Relaxed crystal structures

Lu17Al6OsO36 (P1), relaxed in r2SCAN:
{"group": "P1", "cell": {"a": 9.03, "b": 9.048, "c": 10.395, "alpha": 90.06, "beta": 90.4, "gamma": 120.08}, "sites": [["Os", "1a", 0.7174, 0.6038, 0.5322], ["Lu", "1a", 0.3024, 0.4072, 0.4656], ["Lu", "1a", 0.406, 0.111, 0.537], ["Lu", "1a", 0.6057, 0.888, 0.4667], ["Lu", "1a", 0.8962, 0.2937, 0.5361], ["Lu", "1a", 0.1057, 0.7133, 0.465], ["Lu", "1a", 0.3713, 0.9326, 0.8721], ["Lu", "1a", 0.9499, 0.7275, 0.7909], ["Lu", "1a", 0.0631, 0.4398, 0.8696], ["Lu", "1a", 0.2654, 0.224, 0.7962], ["Lu", "1a", 0.5573, 0.6223, 0.8647], ["Lu", "1a", 0.7714, 0.0404, 0.7961], ["Lu", "1a", 0.0439, 0.2686, 0.2039], ["Lu", "1a", 0.6255, 0.0661, 0.1328], ["Lu", "1a", 0.73, 0.7708, 0.2019], ["Lu", "1a", 0.9347, 0.56, 0.1281], ["Lu", "1a", 0.2261, 0.9586, 0.2049], ["Lu", "1a", 0.4405, 0.3753, 0.1271], ["Al", "1a", -0.0016, -0.0021, -0.0008], ["Al", "1a", 0.004, 0.005, 0.5006], ["Al", "1a", 0.6692, 0.3376, 0.3336], ["Al", "1a", 0.6637, 0.3287, 0.8307], ["Al", "1a", 0.333, 0.6689, 0.6679], ["Al", "1a", 0.3338, 0.6671, 0.1676], ["O", "1a", 0.3637, 0.8508, 0.5556], ["O", "1a", 0.643, 0.1534, 0.4443], ["O", "1a", 0.156, 0.5165, 0.5527], ["O", "1a", 0.8497, 0.4953, 0.4479], ["O", "1a", 0.4968, 0.6446, 0.5647], ["O", "1a", 0.5242, 0.3728, 0.449], ["O", "1a", 0.03, 0.1975, 0.4024], ["O", "1a", 0.9668, 0.8098, 0.5965], ["O", "1a", 0.803, 0.818, 0.402], ["O", "1a", 0.2035, 0.1751, 0.5959], ["O", "1a", 0.1738, 0.9762, 0.4044], ["O", "1a", 0.8342, 0.0325, 0.5962], ["O", "1a", 0.0251, 0.1805, 0.889], ["O", "1a", 0.3006, 0.4829, 0.7778], ["O", "1a", 0.8152, 0.8426, 0.887], ["O", "1a", 0.5113, 0.821, 0.7811], ["O", "1a", 0.1498, 0.9694, 0.8868], ["O", "1a", 0.1739, 0.6931, 0.775], ["O", "1a", 0.6828, 0.5193, 0.725], ["O", "1a", 0.6396, 0.1358, 0.9324], ["O", "1a", 0.4661, 0.1569, 0.7376], ["O", "1a", 0.8597, 0.5032, 0.9274], ["O", "1a", 0.8351, 0.304, 0.7349], ["O", "1a", 0.4965, 0.3603, 0.9278], ["O", "1a", 0.6946, 0.5134, 0.2185], ["O", "1a", 0.9722, 0.8179, 0.1108], ["O", "1a", 0.4849, 0.1808, 0.2253], ["O", "1a", 0.1821, 0.1539, 0.11], ["O", "1a", 0.8246, 0.3091, 0.2258], ["O", "1a", 0.8451, 0.0265, 0.1118], ["O", "1a", 0.3598, 0.8648, 0.0719], ["O", "1a", 0.3097, 0.4707, 0.2644], ["O", "1a", 0.1352, 0.4967, 0.0695], ["O", "1a", 0.5325, 0.8363, 0.2652], ["O", "1a", 0.5017, 0.6382, 0.0665], ["O", "1a", 0.1625, 0.6944, 0.2657]]}

Lu17Al6TcO36 (P1), relaxed in r2SCAN:
{"group": "P1", "cell": {"a": 9.025, "b": 9.042, "c": 10.418, "alpha": 90.13, "beta": 90.32, "gamma": 120.08}, "sites": [["Tc", "1a", 0.7166, 0.6062, 0.5336], ["Lu", "1a", 0.3003, 0.4049, 0.4649], ["Lu", "1a", 0.4058, 0.1112, 0.5374], ["Lu", "1a", 0.6051, 0.8895, 0.4646], ["Lu", "1a", 0.8955, 0.2938, 0.5371], ["Lu", "1a", 0.1072, 0.7123, 0.4636], ["Lu", "1a", 0.3716, 0.9328, 0.8718], ["Lu", "1a", 0.9501, 0.7265, 0.7917], ["Lu", "1a", 0.0639, 0.44, 0.8701], ["Lu", "1a", 0.2656, 0.2239, 0.7959], ["Lu", "1a", 0.5573, 0.6221, 0.8662], ["Lu", "1a", 0.7716, 0.0407, 0.7962], ["Lu", "1a", 0.0434, 0.2687, 0.2041], ["Lu", "1a", 0.6254, 0.0666, 0.132], ["Lu", "1a", 0.731, 0.7722, 0.2024], ["Lu", "1a", 0.9345, 0.56, 0.1283], ["Lu", "1a", 0.2261, 0.9588, 0.2049], ["Lu", "1a", 0.4407, 0.3755, 0.1279], ["Al", "1a", -0.0014, -0.0018, -0.0009], ["Al", "1a", 0.002, 0.0036, 0.4988], ["Al", "1a", 0.6691, 0.3382, 0.3343], ["Al", "1a", 0.664, 0.3303, 0.8312], ["Al", "1a", 0.3338, 0.6684, 0.6677], ["Al", "1a", 0.3339, 0.667, 0.1671], ["O", "1a", 0.3638, 0.8502, 0.5555], ["O", "1a", 0.6429, 0.1538, 0.4443], ["O", "1a", 0.1567, 0.5162, 0.5523], ["O", "1a", 0.8481, 0.4946, 0.4498], ["O", "1a", 0.4988, 0.6441, 0.5631], ["O", "1a", 0.5236, 0.3721, 0.4492], ["O", "1a", 0.0304, 0.1988, 0.4027], ["O", "1a", 0.9616, 0.8037, 0.595], ["O", "1a", 0.806, 0.8268, 0.4005], ["O", "1a", 0.2015, 0.1727, 0.596], ["O", "1a", 0.1738, 0.9751, 0.4048], ["O", "1a", 0.8328, 0.0314, 0.5965], ["O", "1a", 0.0257, 0.1809, 0.889], ["O", "1a", 0.3014, 0.4829, 0.7771], ["O", "1a", 0.8156, 0.8431, 0.8871], ["O", "1a", 0.5118, 0.8206, 0.7806], ["O", "1a", 0.15, 0.9695, 0.8867], ["O", "1a", 0.1745, 0.6929, 0.7748], ["O", "1a", 0.6842, 0.5213, 0.7294], ["O", "1a", 0.6395, 0.136, 0.9321], ["O", "1a", 0.4665, 0.1576, 0.7375], ["O", "1a", 0.8611, 0.5034, 0.9285], ["O", "1a", 0.8359, 0.3048, 0.7355], ["O", "1a", 0.4952, 0.3592, 0.929], ["O", "1a", 0.695, 0.5144, 0.2197], ["O", "1a", 0.9724, 0.8181, 0.1106], ["O", "1a", 0.4849, 0.181, 0.2254], ["O", "1a", 0.1819, 0.1539, 0.1105], ["O", "1a", 0.8242, 0.3092, 0.2258], ["O", "1a", 0.845, 0.0271, 0.1112], ["O", "1a", 0.3593, 0.8648, 0.0714], ["O", "1a", 0.3093, 0.4707, 0.2646], ["O", "1a", 0.1355, 0.4964, 0.0697], ["O", "1a", 0.5316, 0.8368, 0.2643], ["O", "1a", 0.5018, 0.6384, 0.0673], ["O", "1a", 0.1623, 0.6939, 0.2654]]}

Lu17MnAl6O36 (P1), relaxed in r2SCAN:
{"group": "P1", "cell": {"a": 8.994, "b": 9.035, "c": 10.436, "alpha": 90.31, "beta": 90.03, "gamma": 119.95}, "sites": [["Mn", "1a", 0.7083, 0.583, 0.5368], ["Lu", "1a", 0.2994, 0.4029, 0.4651], ["Lu", "1a", 0.4057, 0.1071, 0.5382], ["Lu", "1a", 0.6088, 0.8889, 0.463], ["Lu", "1a", 0.8956, 0.2921, 0.5383], ["Lu", "1a", 0.1055, 0.7099, 0.4643], ["Lu", "1a", 0.3723, 0.9323, 0.872], ["Lu", "1a", 0.9503, 0.7261, 0.7911], ["Lu", "1a", 0.066, 0.4408, 0.8703], ["Lu", "1a", 0.2668, 0.2235, 0.7948], ["Lu", "1a", 0.5586, 0.6216, 0.8663], ["Lu", "1a", 0.7728, 0.0409, 0.7968], ["Lu", "1a", 0.0433, 0.2683, 0.205], ["Lu", "1a", 0.6246, 0.0667, 0.1325], ["Lu", "1a", 0.7325, 0.7746, 0.2011], ["Lu", "1a", 0.9345, 0.5601, 0.1283], ["Lu", "1a", 0.2247, 0.958, 0.2065], ["Lu", "1a", 0.4411, 0.3758, 0.1279], ["Al", "1a", 0, -0.001, -0.0015], ["Al", "1a", -0.0027, -0.0003, 0.4962], ["Al", "1a", 0.6696, 0.3378, 0.335], ["Al", "1a", 0.6653, 0.3313, 0.8321], ["Al", "1a", 0.3364, 0.6681, 0.6665], ["Al", "1a", 0.3338, 0.6667, 0.1673], ["O", "1a", 0.3642, 0.8473, 0.5551], ["O", "1a", 0.6441, 0.1535, 0.4443], ["O", "1a", 0.1579, 0.5157, 0.5523], ["O", "1a", 0.8427, 0.4936, 0.4535], ["O", "1a", 0.5076, 0.641, 0.5576], ["O", "1a", 0.5285, 0.375, 0.4562], ["O", "1a", 0.0336, 0.2035, 0.4039], ["O", "1a", 0.9418, 0.7836, 0.5897], ["O", "1a", 0.8143, 0.8478, 0.3911], ["O", "1a", 0.199, 0.1669, 0.5962], ["O", "1a", 0.1736, 0.9719, 0.4075], ["O", "1a", 0.8338, 0.032, 0.5975], ["O", "1a", 0.0278, 0.1818, 0.8889], ["O", "1a", 0.304, 0.483, 0.7741], ["O", "1a", 0.8165, 0.8436, 0.8874], ["O", "1a", 0.5133, 0.8197, 0.7789], ["O", "1a", 0.1509, 0.9699, 0.885], ["O", "1a", 0.1758, 0.6929, 0.774], ["O", "1a", 0.6879, 0.5211, 0.7334], ["O", "1a", 0.6393, 0.1359, 0.9328], ["O", "1a", 0.4683, 0.1567, 0.7371], ["O", "1a", 0.8634, 0.5045, 0.9293], ["O", "1a", 0.8383, 0.3052, 0.7369], ["O", "1a", 0.4943, 0.3577, 0.9296], ["O", "1a", 0.6946, 0.5151, 0.2222], ["O", "1a", 0.9735, 0.8185, 0.1093], ["O", "1a", 0.4835, 0.1819, 0.2291], ["O", "1a", 0.1823, 0.1532, 0.1111], ["O", "1a", 0.8238, 0.3097, 0.2266], ["O", "1a", 0.8451, 0.0289, 0.1094], ["O", "1a", 0.3579, 0.8654, 0.0717], ["O", "1a", 0.3102, 0.47, 0.2653], ["O", "1a", 0.1361, 0.4957, 0.0703], ["O", "1a", 0.5289, 0.8364, 0.2632], ["O", "1a", 0.5006, 0.6376, 0.0665], ["O", "1a", 0.1596, 0.6919, 0.2658]]}

Lu17Al6TaO36 (P1), relaxed in r2SCAN:
{"group": "P1", "cell": {"a": 9.047, "b": 9.055, "c": 10.394, "alpha": 89.87, "beta": 90.33, "gamma": 119.99}, "sites": [["Ta", "1a", 0.7143, 0.6016, 0.5319], ["Lu", "1a", 0.2989, 0.4041, 0.4646], ["Lu", "1a", 0.4024, 0.1081, 0.5369], ["Lu", "1a", 0.6041, 0.8885, 0.4679], ["Lu", "1a", 0.895, 0.2924, 0.5358], ["Lu", "1a", 0.1067, 0.7111, 0.4643], ["Lu", "1a", 0.3729, 0.9336, 0.8711], ["Lu", "1a", 0.9535, 0.7311, 0.7925], ["Lu", "1a", 0.0632, 0.4404, 0.8695], ["Lu", "1a", 0.2665, 0.2257, 0.7968], ["Lu", "1a", 0.5588, 0.625, 0.8666], ["Lu", "1a", 0.7724, 0.0416, 0.7965], ["Lu", "1a", 0.0433, 0.2684, 0.2035], ["Lu", "1a", 0.6253, 0.065, 0.1319], ["Lu", "1a", 0.7304, 0.7721, 0.2042], ["Lu", "1a", 0.9343, 0.5599, 0.1285], ["Lu", "1a", 0.2263, 0.9583, 0.2038], ["Lu", "1a", 0.4407, 0.3757, 0.1279], ["Al", "1a", -0.0013, -0.0012, -0.0002], ["Al", "1a", 0.0045, 0.0042, 0.5012], ["Al", "1a", 0.6675, 0.333, 0.3325], ["Al", "1a", 0.6645, 0.331, 0.832], ["Al", "1a", 0.3321, 0.667, 0.6677], ["Al", "1a", 0.3337, 0.6669, 0.1674], ["O", "1a", 0.3618, 0.8491, 0.5557], ["O", "1a", 0.6415, 0.1514, 0.4444], ["O", "1a", 0.1531, 0.5138, 0.5542], ["O", "1a", 0.8472, 0.4919, 0.4454], ["O", "1a", 0.49, 0.6396, 0.5619], ["O", "1a", 0.5216, 0.367, 0.4487], ["O", "1a", 0.0298, 0.1978, 0.4024], ["O", "1a", 0.9744, 0.8082, 0.596], ["O", "1a", 0.8039, 0.8229, 0.4061], ["O", "1a", 0.2024, 0.1738, 0.5966], ["O", "1a", 0.1732, 0.9755, 0.4028], ["O", "1a", 0.8353, 0.0331, 0.5974], ["O", "1a", 0.0257, 0.1815, 0.889], ["O", "1a", 0.3023, 0.4842, 0.7792], ["O", "1a", 0.8169, 0.8448, 0.8884], ["O", "1a", 0.5129, 0.822, 0.779], ["O", "1a", 0.1518, 0.9711, 0.8881], ["O", "1a", 0.1758, 0.6938, 0.7767], ["O", "1a", 0.6859, 0.5283, 0.7273], ["O", "1a", 0.6395, 0.136, 0.9319], ["O", "1a", 0.4677, 0.1607, 0.7372], ["O", "1a", 0.8604, 0.504, 0.9279], ["O", "1a", 0.8344, 0.3056, 0.7349], ["O", "1a", 0.4974, 0.3616, 0.9286], ["O", "1a", 0.6941, 0.514, 0.2211], ["O", "1a", 0.972, 0.8181, 0.112], ["O", "1a", 0.4851, 0.1799, 0.2235], ["O", "1a", 0.1823, 0.1546, 0.1101], ["O", "1a", 0.823, 0.3075, 0.2239], ["O", "1a", 0.8453, 0.0266, 0.1125], ["O", "1a", 0.3609, 0.8645, 0.071], ["O", "1a", 0.3082, 0.4697, 0.2637], ["O", "1a", 0.1351, 0.4971, 0.0692], ["O", "1a", 0.5318, 0.8359, 0.2662], ["O", "1a", 0.5036, 0.6397, 0.0683], ["O", "1a", 0.1625, 0.6939, 0.2645]]}

Lu17Al6TcO36 (P1), relaxed in PBE0:
{"group": "P1", "cell": {"a": 9.041, "b": 9.057, "c": 10.444, "alpha": 90.14, "beta": 90.27, "gamma": 120.09}, "sites": [["Tc", "1a", 0.7163, 0.6056, 0.5334], ["Lu", "1a", 0.3001, 0.4044, 0.465], ["Lu", "1a", 0.406, 0.1113, 0.5372], ["Lu", "1a", 0.6051, 0.8892, 0.4646], ["Lu", "1a", 0.8953, 0.2934, 0.5368], ["Lu", "1a", 0.1072, 0.7119, 0.4637], ["Lu", "1a", 0.3725, 0.9327, 0.8716], ["Lu", "1a", 0.9508, 0.7267, 0.792], ["Lu", "1a", 0.0646, 0.4402, 0.8698], ["Lu", "1a", 0.266, 0.2236, 0.7958], ["Lu", "1a", 0.5578, 0.6219, 0.8657], ["Lu", "1a", 0.7724, 0.0407, 0.7963], ["Lu", "1a", 0.0439, 0.2686, 0.204], ["Lu", "1a", 0.6255, 0.0667, 0.132], ["Lu", "1a", 0.7312, 0.7722, 0.2023], ["Lu", "1a", 0.9349, 0.5597, 0.1283], ["Lu", "1a", 0.2261, 0.9585, 0.2048], ["Lu", "1a", 0.4412, 0.3755, 0.1277], ["Al", "1a", -0.0009, -0.0018, -0.0009], ["Al", "1a", 0.0014, 0.0026, 0.4989], ["Al", "1a", 0.6694, 0.3384, 0.3344], ["Al", "1a", 0.6647, 0.3305, 0.8307], ["Al", "1a", 0.3343, 0.6682, 0.6674], ["Al", "1a", 0.3343, 0.6669, 0.167], ["O", "1a", 0.3639, 0.8498, 0.5555], ["O", "1a", 0.643, 0.1538, 0.444], ["O", "1a", 0.1569, 0.516, 0.5524], ["O", "1a", 0.8477, 0.4947, 0.4503], ["O", "1a", 0.4996, 0.6437, 0.5625], ["O", "1a", 0.5242, 0.3728, 0.4493], ["O", "1a", 0.0307, 0.1982, 0.4028], ["O", "1a", 0.9594, 0.8014, 0.5948], ["O", "1a", 0.8043, 0.8248, 0.4011], ["O", "1a", 0.2014, 0.1715, 0.5958], ["O", "1a", 0.1731, 0.974, 0.4051], ["O", "1a", 0.8331, 0.0314, 0.5961], ["O", "1a", 0.0263, 0.1807, 0.8891], ["O", "1a", 0.3021, 0.4829, 0.7766], ["O", "1a", 0.8162, 0.8431, 0.8874], ["O", "1a", 0.5123, 0.8203, 0.78], ["O", "1a", 0.1507, 0.9696, 0.8869], ["O", "1a", 0.1753, 0.6928, 0.7746], ["O", "1a", 0.6866, 0.522, 0.7289], ["O", "1a", 0.6394, 0.1356, 0.9317], ["O", "1a", 0.467, 0.1579, 0.7375], ["O", "1a", 0.8618, 0.5031, 0.9282], ["O", "1a", 0.8364, 0.3041, 0.7358], ["O", "1a", 0.496, 0.3598, 0.9284], ["O", "1a", 0.6952, 0.5142, 0.2196], ["O", "1a", 0.9727, 0.8182, 0.1106], ["O", "1a", 0.4851, 0.181, 0.2256], ["O", "1a", 0.1822, 0.1537, 0.1103], ["O", "1a", 0.8244, 0.3093, 0.226], ["O", "1a", 0.8455, 0.0271, 0.1112], ["O", "1a", 0.3601, 0.8649, 0.0715], ["O", "1a", 0.3092, 0.4703, 0.2643], ["O", "1a", 0.1358, 0.4966, 0.0698], ["O", "1a", 0.532, 0.8365, 0.2639], ["O", "1a", 0.502, 0.6379, 0.0673], ["O", "1a", 0.1627, 0.6941, 0.265]]}

Lu17Al6WO36 (P1), relaxed in r2SCAN:
{"group": "P1", "cell": {"a": 9.038, "b": 9.044, "c": 10.408, "alpha": 90.18, "beta": 90.18, "gamma": 120}, "sites": [["W", "1a", 0.7134, 0.6103, 0.5368], ["Lu", "1a", 0.2971, 0.4024, 0.464], ["Lu", "1a", 0.4043, 0.1108, 0.5373], ["Lu", "1a", 0.6052, 0.8915, 0.4655], ["Lu", "1a", 0.8949, 0.2948, 0.537], ["Lu", "1a", 0.1077, 0.7116, 0.4633], ["Lu", "1a", 0.3728, 0.9327, 0.8718], ["Lu", "1a", 0.9522, 0.7276, 0.7934], ["Lu", "1a", 0.0643, 0.4396, 0.8699], ["Lu", "1a", 0.266, 0.2237, 0.7967], ["Lu", "1a", 0.5583, 0.622, 0.8665], ["Lu", "1a", 0.7724, 0.0401, 0.7962], ["Lu", "1a", 0.0429, 0.2687, 0.2036], ["Lu", "1a", 0.6255, 0.0668, 0.1325], ["Lu", "1a", 0.7308, 0.7719, 0.2026], ["Lu", "1a", 0.9346, 0.5598, 0.1288], ["Lu", "1a", 0.2263, 0.959, 0.2047], ["Lu", "1a", 0.4405, 0.3752, 0.1283], ["Al", "1a", -0.0012, -0.0018, -0.0003], ["Al", "1a", 0.0025, 0.0041, 0.4997], ["Al", "1a", 0.6688, 0.3393, 0.3352], ["Al", "1a", 0.6644, 0.3292, 0.8315], ["Al", "1a", 0.3331, 0.6678, 0.6676], ["Al", "1a", 0.334, 0.6672, 0.167], ["O", "1a", 0.3636, 0.8499, 0.5554], ["O", "1a", 0.6425, 0.1542, 0.4449], ["O", "1a", 0.1555, 0.5155, 0.5534], ["O", "1a", 0.8491, 0.496, 0.4494], ["O", "1a", 0.4945, 0.6416, 0.5609], ["O", "1a", 0.5198, 0.3699, 0.4496], ["O", "1a", 0.0295, 0.1984, 0.4025], ["O", "1a", 0.9651, 0.8039, 0.5956], ["O", "1a", 0.8056, 0.8256, 0.401], ["O", "1a", 0.2004, 0.1721, 0.5968], ["O", "1a", 0.1729, 0.9748, 0.4046], ["O", "1a", 0.8336, 0.0323, 0.5963], ["O", "1a", 0.0259, 0.1803, 0.8891], ["O", "1a", 0.3029, 0.4831, 0.7772], ["O", "1a", 0.8161, 0.8427, 0.8879], ["O", "1a", 0.5127, 0.8202, 0.7795], ["O", "1a", 0.1508, 0.9693, 0.8875], ["O", "1a", 0.1756, 0.6929, 0.7759], ["O", "1a", 0.6861, 0.518, 0.7291], ["O", "1a", 0.6396, 0.1354, 0.9321], ["O", "1a", 0.4663, 0.157, 0.7376], ["O", "1a", 0.8617, 0.5035, 0.9287], ["O", "1a", 0.8364, 0.3039, 0.7361], ["O", "1a", 0.4958, 0.3593, 0.9291], ["O", "1a", 0.6944, 0.5141, 0.2194], ["O", "1a", 0.9726, 0.8181, 0.1111], ["O", "1a", 0.4848, 0.1809, 0.2256], ["O", "1a", 0.182, 0.1539, 0.1105], ["O", "1a", 0.8237, 0.309, 0.2258], ["O", "1a", 0.8451, 0.0271, 0.1116], ["O", "1a", 0.3604, 0.8651, 0.0715], ["O", "1a", 0.3083, 0.4704, 0.2641], ["O", "1a", 0.1355, 0.4964, 0.0694], ["O", "1a", 0.5321, 0.8371, 0.265], ["O", "1a", 0.502, 0.6386, 0.0672], ["O", "1a", 0.1631, 0.6943, 0.2647]]}

Lu17Al6VO36 (P1), relaxed in r2SCAN:
{"group": "P1", "cell": {"a": 9.037, "b": 9.033, "c": 10.376, "alpha": 89.95, "beta": 90.21, "gamma": 120.07}, "sites": [["V", "1a", 0.7126, 0.5976, 0.5343], ["Lu", "1a", 0.2983, 0.4022, 0.4652], ["Lu", "1a", 0.4034, 0.1091, 0.536], ["Lu", "1a", 0.6031, 0.8869, 0.4673], ["Lu", "1a", 0.8939, 0.2914, 0.5352], ["Lu", "1a", 0.1046, 0.7095, 0.4648], ["Lu", "1a", 0.3739, 0.9335, 0.8711], ["Lu", "1a", 0.9546, 0.7306, 0.7919], ["Lu", "1a", 0.0645, 0.4405, 0.8689], ["Lu", "1a", 0.2669, 0.2248, 0.7961], ["Lu", "1a", 0.5603, 0.6243, 0.8646], ["Lu", "1a", 0.7729, 0.0416, 0.7971], ["Lu", "1a", 0.0434, 0.2684, 0.2039], ["Lu", "1a", 0.6257, 0.0669, 0.1334], ["Lu", "1a", 0.7302, 0.7713, 0.2049], ["Lu", "1a", 0.9346, 0.5599, 0.1278], ["Lu", "1a", 0.2261, 0.9582, 0.2045], ["Lu", "1a", 0.4414, 0.3757, 0.1269], ["Al", "1a", -0.0009, -0.0014, -0.0001], ["Al", "1a", -0.001, -0.0027, 0.5018], ["Al", "1a", 0.6688, 0.3386, 0.3357], ["Al", "1a", 0.6661, 0.3316, 0.8297], ["Al", "1a", 0.334, 0.6666, 0.6664], ["Al", "1a", 0.334, 0.6669, 0.1671], ["O", "1a", 0.3619, 0.8486, 0.5553], ["O", "1a", 0.6412, 0.1522, 0.4445], ["O", "1a", 0.1538, 0.5128, 0.553], ["O", "1a", 0.8442, 0.4942, 0.4521], ["O", "1a", 0.4949, 0.6387, 0.5608], ["O", "1a", 0.5247, 0.3744, 0.4516], ["O", "1a", 0.0268, 0.193, 0.4021], ["O", "1a", 0.9642, 0.7988, 0.595], ["O", "1a", 0.7934, 0.8096, 0.4088], ["O", "1a", 0.1997, 0.1698, 0.5968], ["O", "1a", 0.1702, 0.9729, 0.4038], ["O", "1a", 0.8324, 0.0292, 0.5974], ["O", "1a", 0.0267, 0.1814, 0.889], ["O", "1a", 0.3031, 0.4835, 0.7777], ["O", "1a", 0.8176, 0.8444, 0.8879], ["O", "1a", 0.5139, 0.8216, 0.7786], ["O", "1a", 0.1528, 0.971, 0.8879], ["O", "1a", 0.1771, 0.6937, 0.7755], ["O", "1a", 0.6913, 0.5312, 0.7219], ["O", "1a", 0.6401, 0.1366, 0.9324], ["O", "1a", 0.469, 0.1604, 0.7361], ["O", "1a", 0.8608, 0.5042, 0.9267], ["O", "1a", 0.8359, 0.305, 0.7346], ["O", "1a", 0.4992, 0.3623, 0.9266], ["O", "1a", 0.6945, 0.5139, 0.2195], ["O", "1a", 0.9721, 0.8183, 0.1122], ["O", "1a", 0.4845, 0.1811, 0.2264], ["O", "1a", 0.1829, 0.1546, 0.1098], ["O", "1a", 0.8245, 0.3096, 0.2267], ["O", "1a", 0.8452, 0.027, 0.1127], ["O", "1a", 0.3609, 0.8652, 0.0714], ["O", "1a", 0.309, 0.4694, 0.264], ["O", "1a", 0.1358, 0.497, 0.0687], ["O", "1a", 0.5318, 0.8366, 0.2655], ["O", "1a", 0.5039, 0.6397, 0.0671], ["O", "1a", 0.1616, 0.6926, 0.2648]]}

Lu17Al6MoO36 (P1), relaxed in r2SCAN:
{"group": "P1", "cell": {"a": 9.038, "b": 9.048, "c": 10.413, "alpha": 90.16, "beta": 90.14, "gamma": 120.04}, "sites": [["Mo", "1a", 0.7127, 0.6058, 0.5363], ["Lu", "1a", 0.2968, 0.4025, 0.4643], ["Lu", "1a", 0.4035, 0.1104, 0.5371], ["Lu", "1a", 0.6044, 0.8914, 0.4645], ["Lu", "1a", 0.8946, 0.2939, 0.537], ["Lu", "1a", 0.1069, 0.7112, 0.4638], ["Lu", "1a", 0.3731, 0.9332, 0.8715], ["Lu", "1a", 0.9533, 0.7284, 0.794], ["Lu", "1a", 0.0646, 0.4399, 0.8699], ["Lu", "1a", 0.2664, 0.2242, 0.7963], ["Lu", "1a", 0.5584, 0.6224, 0.8669], ["Lu", "1a", 0.7726, 0.0405, 0.7962], ["Lu", "1a", 0.0428, 0.2686, 0.2039], ["Lu", "1a", 0.6252, 0.0665, 0.1319], ["Lu", "1a", 0.731, 0.7723, 0.2021], ["Lu", "1a", 0.9347, 0.5598, 0.1289], ["Lu", "1a", 0.226, 0.9587, 0.2047], ["Lu", "1a", 0.4406, 0.3752, 0.1285], ["Al", "1a", -0.0008, -0.0012, -0.0004], ["Al", "1a", 0.0008, 0.0023, 0.4996], ["Al", "1a", 0.6684, 0.3382, 0.3348], ["Al", "1a", 0.665, 0.33, 0.8316], ["Al", "1a", 0.3337, 0.6682, 0.6674], ["Al", "1a", 0.3337, 0.667, 0.167], ["O", "1a", 0.363, 0.8499, 0.5554], ["O", "1a", 0.6419, 0.1538, 0.4446], ["O", "1a", 0.1552, 0.5153, 0.5536], ["O", "1a", 0.8488, 0.494, 0.4491], ["O", "1a", 0.4953, 0.6427, 0.5607], ["O", "1a", 0.5183, 0.3686, 0.4475], ["O", "1a", 0.0291, 0.1981, 0.4027], ["O", "1a", 0.9642, 0.8035, 0.5965], ["O", "1a", 0.8039, 0.8257, 0.4003], ["O", "1a", 0.1999, 0.1718, 0.5967], ["O", "1a", 0.1719, 0.974, 0.4046], ["O", "1a", 0.832, 0.0306, 0.5962], ["O", "1a", 0.0263, 0.1807, 0.889], ["O", "1a", 0.3034, 0.4834, 0.7771], ["O", "1a", 0.8164, 0.8432, 0.8878], ["O", "1a", 0.5131, 0.8205, 0.7797], ["O", "1a", 0.1516, 0.9702, 0.8876], ["O", "1a", 0.1761, 0.6932, 0.776], ["O", "1a", 0.6883, 0.5206, 0.7297], ["O", "1a", 0.6396, 0.1356, 0.9318], ["O", "1a", 0.4671, 0.1582, 0.7372], ["O", "1a", 0.8621, 0.5034, 0.929], ["O", "1a", 0.8368, 0.3042, 0.7361], ["O", "1a", 0.4961, 0.3598, 0.9291], ["O", "1a", 0.6945, 0.5144, 0.2198], ["O", "1a", 0.9726, 0.8182, 0.1107], ["O", "1a", 0.4847, 0.1804, 0.2248], ["O", "1a", 0.1819, 0.154, 0.1107], ["O", "1a", 0.8234, 0.3086, 0.2253], ["O", "1a", 0.8452, 0.0273, 0.1113], ["O", "1a", 0.3599, 0.8648, 0.0711], ["O", "1a", 0.3082, 0.4704, 0.2642], ["O", "1a", 0.1355, 0.4964, 0.0695], ["O", "1a", 0.5315, 0.837, 0.2643], ["O", "1a", 0.5019, 0.6384, 0.0672], ["O", "1a", 0.1626, 0.6941, 0.265]]}
